Relaxed structures from a DFT study of Cl on S's site in free-standing monolayer 1T-SnS2

They can include metastable forms and reference structures, such as a clean host or a free molecule. Learned potentials proposed many of the starting structures, and made any amorphous part.

A slab (ClS71Sn36, charge -1), relaxed in rev-vdW-DF2:
108
Lattice="22.0974 0 0 -11.0487 19.1369 0 0 0 19" pbc="T T F"
S 3.722 4.292 7.944
S 11.034 16.959 7.943
S 5.525 1.037 8.003
S 12.892 1.04 8.016
S 20.292 1.027 8.019
S 1.811 1.081 8.031
S 9.21 1.062 8.019
S 16.576 1.062 8.008
S 0.049 4.24 8.02
S 7.407 4.265 8.002
S 11.037 4.26 8.015
S 14.738 4.262 8.003
S 18.344 4.293 7.951
S -1.838 7.44 8.009
S 1.842 7.415 8.012
S 9.215 7.427 8.014
S 12.888 7.443 8.014
S 16.568 7.432 8.002
S 5.537 7.455 8.008
S -3.662 10.641 8.016
S -0.016 10.641 8.02
S 3.703 10.64 8.024
S 7.354 10.638 8.02
S 11.066 10.632 8.013
S 14.719 10.638 8.014
S -5.522 13.819 8.017
S -1.836 13.803 8.023
S 1.844 13.819 8.027
S 5.526 13.798 8.022
S 9.202 13.804 8.006
S 12.9 13.78 7.999
S -7.342 17.023 8.003
S -3.695 17.018 8.017
S 0.018 17.015 8.023
S 3.666 17.019 8.019
S 7.389 17.024 8.009
Sn 20.159 3.245 9.407
Sn 1.948 3.252 9.395
Sn 11.048 19.014 9.397
Sn 5.558 3.192 9.479
Sn 9.218 3.189 9.504
Sn 12.887 3.189 9.504
Sn 16.548 3.19 9.485
Sn -3.696 6.4 9.486
Sn -0.001 6.391 9.505
Sn 3.704 6.402 9.486
Sn 7.378 6.382 9.498
Sn 11.053 6.378 9.506
Sn 14.727 6.382 9.495
Sn -5.526 9.572 9.504
Sn -1.839 9.572 9.504
Sn 1.843 9.572 9.509
Sn 5.531 9.573 9.51
Sn 9.211 9.566 9.509
Sn 12.893 9.565 9.505
Sn -7.36 12.749 9.502
Sn 11.052 12.746 9.495
Sn -3.679 12.756 9.507
Sn 0.003 12.758 9.513
Sn 3.684 12.758 9.513
Sn 7.365 12.75 9.509
Sn -5.516 15.942 9.501
Sn -1.837 15.945 9.511
Sn 1.843 15.945 9.512
Sn 5.522 15.944 9.507
Sn 9.198 15.917 9.483
Sn 12.904 15.917 9.478
Sn -7.348 19.127 9.498
Sn -3.674 19.133 9.502
Sn 0.004 19.134 9.508
Sn 3.681 19.133 9.503
Sn 7.355 19.132 9.503
S 3.639 2.13 10.956
S 7.377 2.117 10.988
S 11.031 2.115 10.997
S 14.755 2.118 10.989
S 18.393 2.12 10.971
S -1.847 5.337 10.971
S 1.853 5.279 10.957
S 5.523 5.333 10.973
S 9.209 5.313 10.99
S 12.894 5.335 10.992
S 16.579 5.312 10.97
S -3.664 8.489 10.989
S -0.017 8.487 10.999
S 3.703 8.486 10.997
S 7.353 8.493 10.995
S 11.068 8.495 10.995
S 14.717 8.493 10.991
S -5.524 11.716 10.996
S -1.839 11.691 10.997
S 1.843 11.711 11.002
S 5.527 11.694 11
S 9.211 11.713 10.993
S 12.893 11.695 10.988
S -7.352 14.879 10.986
S -3.699 14.876 10.997
S 0.016 14.875 11.001
S 3.67 14.875 11.001
S 7.393 14.877 10.994
S 11.033 14.877 10.97
S -9.232 18.11 10.955
S -5.526 18.074 10.99
S -1.842 18.092 10.997
S 1.846 18.073 10.996
S 5.532 18.097 10.997
S 9.244 18.081 10.957
Cl 0.048 2.099 11.057
